Relaxed surfaces of Y2S3 (R-3m)

Miller indices refer to the conventional cell with roughly a = 4.0 Å, c = 27.0 Å. A slab's termination, or an adsorbate's site, needn't be the most stable one. Unless it was free, the lattice is the bulk crystal's, which may come from another functional.

A (0001) slab (6 S and 4 Y atoms), relaxed in r2SCAN+rVV10:
10
Lattice="4.0034 0 0 -2.0017 3.467 0 0 0 30.4443" pbc="T T F"
S 0 0 7.644
Y 2.002 1.156 8.867
S 0 2.311 10.655
Y 0 0 12.44
S 2.002 1.156 13.663
S 0 2.311 16.781
Y 0 0 18.004
S 2.002 1.156 19.79
Y 0 2.311 21.577
S 0 0 22.8
